Relaxed surfaces of Sc6Mg2O (Fm-3m)

Miller indices refer to the conventional cell with roughly a = 9.1 Å. A slab's termination, or an adsorbate's site, needn't be the most stable one. Unless it was free, the lattice is the bulk crystal's, which may come from another functional.

A (111) slab with O beyond the crystal's formula (4 Mg, 3 O and 12 Sc atoms, net moment 3.1 μB), relaxed in r2SCAN:
19
Lattice="6.4322 0 0 -3.2161 5.5704 0 0 0 25.4037" pbc="T T F"
O 0 0 7.982
Sc 1.607 0.928 8.684
Sc 4.825 0.928 8.684
Sc 3.216 3.715 8.684
Mg 0 3.714 8.83
Mg 0 0 11.43
Sc -1.573 2.805 11.384
Sc 1.573 2.805 11.384
Sc 0 5.53 11.384
O 0 3.714 12.702
Sc 0 1.897 14.019
Mg 3.216 1.857 13.973
Sc -1.573 4.622 14.019
Sc 1.573 4.622 14.019
Mg 0 3.714 16.573
Sc 1.609 0.929 16.72
Sc 4.823 0.929 16.72
Sc 3.216 3.712 16.72
O 3.216 1.857 17.421

A (111) slab (8 Mg, 4 O and 24 Sc atoms, net moment 8.5 μB), relaxed in r2SCAN:
36
Lattice="6.4322 0 0 0 11.1408 0 0 0 25.4037" pbc="T T F"
O 0 11.133 7.999
Sc 1.603 0.942 8.687
Sc 4.83 0.942 8.687
Sc 3.216 3.729 8.732
Sc 0 9.277 8.708
Mg 0 3.746 8.772
Sc 1.604 6.488 8.78
Sc 4.828 6.488 8.78
Mg 3.216 9.261 8.816
Mg 0 0.002 11.443
Sc 1.566 2.799 11.377
Sc 4.866 2.799 11.377
Sc 0 5.549 11.398
Mg 3.216 5.566 11.393
Sc 1.636 8.38 11.396
Sc 4.796 8.38 11.396
Sc 3.216 11.091 11.361
O 0 3.714 12.694
O 3.216 9.283 12.709
Sc 0 1.906 14.042
Mg 3.216 1.854 13.961
Sc 1.58 4.617 14.008
Sc 4.852 4.617 14.008
Mg 0 7.432 14.01
Sc 3.216 7.449 14.006
Sc 1.65 10.198 14.026
Sc 4.782 10.198 14.026
Mg 0 3.737 16.587
Sc 1.612 6.509 16.624
Sc 4.82 6.509 16.624
Mg 3.216 9.252 16.631
Sc 1.613 0.915 16.717
Sc 4.819 0.915 16.717
Sc 3.216 3.72 16.696
Sc 0 9.269 16.671
O 3.216 1.865 17.405

A (111) slab with Mg4Sc4 beyond the crystal's formula (8 Mg, 2 O and 16 Sc atoms, net moment 2.3 μB), relaxed in r2SCAN:
26
Lattice="6.4322 0 0 -3.2161 5.5704 0 0 0 33.2814" pbc="T T F"
Sc 0.034 1.848 10.119
Mg 3.218 1.856 10.088
Mg -1.601 4.638 10.099
Sc 1.633 4.617 10.119
Mg 6.402 0.017 12.708
Sc -1.598 2.796 12.691
Sc 1.577 2.803 12.746
Sc -0.004 5.557 12.691
O -0.034 3.733 14.032
Sc -0.016 1.892 15.285
Mg 3.213 1.859 15.329
Sc -1.592 4.633 15.284
Sc 1.57 4.638 15.285
Sc 1.647 0.932 17.996
Sc 4.808 0.938 17.997
Mg 0.003 3.712 17.953
Sc 3.232 3.678 17.996
O 3.25 1.837 19.249
Sc 1.639 2.767 20.535
Sc 3.221 0.014 20.59
Sc 4.814 2.774 20.59
Mg -3.186 5.553 20.573
Mg 4.817 0.932 23.183
Sc 1.583 0.954 23.162
Mg -0.002 3.714 23.193
Sc 3.182 3.723 23.162

A (111) slab with Mg8Sc4 beyond the crystal's formula (16 Mg, 4 O and 28 Sc atoms, net moment 4.1 μB), relaxed in r2SCAN:
48
Lattice="6.4322 0 0 0 11.1408 0 0 0 33.2814" pbc="T T F"
Mg 3.216 2.741 10.066
Mg 0 2.799 10.059
Mg 0 8.201 10.127
Mg 3.216 8.217 10.1
Sc 1.635 11.059 10.322
Sc 4.797 11.059 10.322
Sc 0 5.475 12.536
Mg 3.216 5.566 12.493
Sc 1.559 2.734 12.656
Sc 4.873 2.734 12.656
Sc 1.619 8.47 12.703
Sc 4.813 8.47 12.703
Mg 0 11.116 12.886
Sc 3.216 0.025 12.994
O 0 3.722 13.975
O 3.216 9.247 14.092
Sc 1.572 4.634 15.221
Sc 4.86 4.634 15.221
Sc 0 1.911 15.273
Mg 3.216 1.915 15.348
Mg 0 7.388 15.303
Sc 3.216 7.41 15.265
Sc 1.625 10.129 15.389
Sc 4.808 10.129 15.389
Sc 1.625 1.012 17.892
Sc 4.808 1.012 17.892
Mg 3.216 9.226 17.933
Sc 3.216 3.731 18.017
Mg 0 3.753 17.978
Sc 0 9.23 18.008
Sc 1.572 6.507 18.06
Sc 4.86 6.507 18.06
O 3.216 1.894 19.189
O 0 7.419 19.306
Sc 3.216 11.116 20.287
Mg 0 0.025 20.396
Sc 1.619 2.67 20.579
Sc 4.813 2.67 20.579
Sc 1.559 8.407 20.626
Sc 4.873 8.407 20.626
Sc 0 5.666 20.746
Mg 3.216 5.575 20.789
Sc 1.635 0.082 22.959
Sc 4.797 0.082 22.959
Mg 0 2.94 23.154
Mg 3.216 2.924 23.182
Mg 0 8.342 23.223
Mg 3.216 8.4 23.216

A (111) slab (4 Mg, 2 O and 12 Sc atoms, net moment 4.8 μB), relaxed in r2SCAN:
18
Lattice="6.4322 0 0 -3.2161 5.5704 0 0 0 22.7778" pbc="T T F"
Sc 0 1.803 7.484
Mg 3.216 1.857 7.454
Sc -1.655 4.669 7.484
Sc 1.655 4.669 7.484
O 0 0 8.798
Sc 1.584 0.915 10.031
Sc 4.848 0.915 10.031
Sc 3.216 3.741 10.031
Mg 0 3.714 10.068
Mg 0 0 12.71
Sc -1.584 2.799 12.747
Sc 1.584 2.799 12.747
Sc 0 5.543 12.747
O 0 3.714 13.98
Sc 0 1.911 15.294
Mg 3.216 1.857 15.324
Sc -1.561 4.615 15.294
Sc 1.561 4.615 15.294

A (111) slab with Mg2O2 beyond the crystal's formula (10 Mg, 6 O and 24 Sc atoms, net moment 2.5 μB), relaxed in r2SCAN:
40
Lattice="6.4322 0 0 0 11.1408 0 0 0 28.0296" pbc="T T F"
Mg 3.216 1.864 7.585
O 3.216 5.601 9.299
O 0 11.113 9.359
Mg 0 3.693 10.048
Sc 1.61 6.514 10.009
Sc 4.822 6.514 10.009
Sc 0 9.26 10.026
Sc 1.593 0.909 10.052
Sc 4.839 0.909 10.052
Sc 3.216 3.766 10.051
Mg 3.216 9.309 10.116
Sc 1.575 2.804 12.69
Sc 4.857 2.804 12.69
Sc 0 5.525 12.66
Sc 1.642 8.372 12.7
Sc 4.79 8.372 12.7
Sc 3.216 11.106 12.72
Mg 3.216 5.581 12.759
Mg 0 11.132 12.776
O 0 3.722 13.994
O 3.216 9.276 14.035
Sc 0 1.892 15.31
Mg 3.216 1.866 15.253
Sc 1.574 4.625 15.329
Sc 4.858 4.625 15.329
Mg 0 7.417 15.27
Sc 1.641 10.194 15.34
Sc 4.791 10.194 15.34
Sc 3.216 7.472 15.369
Mg 0 3.688 17.913
Sc 1.623 0.948 17.978
Sc 4.809 0.948 17.978
Sc 3.216 3.738 18.004
Sc 1.606 6.484 18.02
Sc 4.826 6.484 18.02
Sc 0 9.232 17.979
Mg 3.216 9.305 17.982
O 3.216 1.885 18.671
O 0 7.397 18.73
Mg 0 11.133 20.445
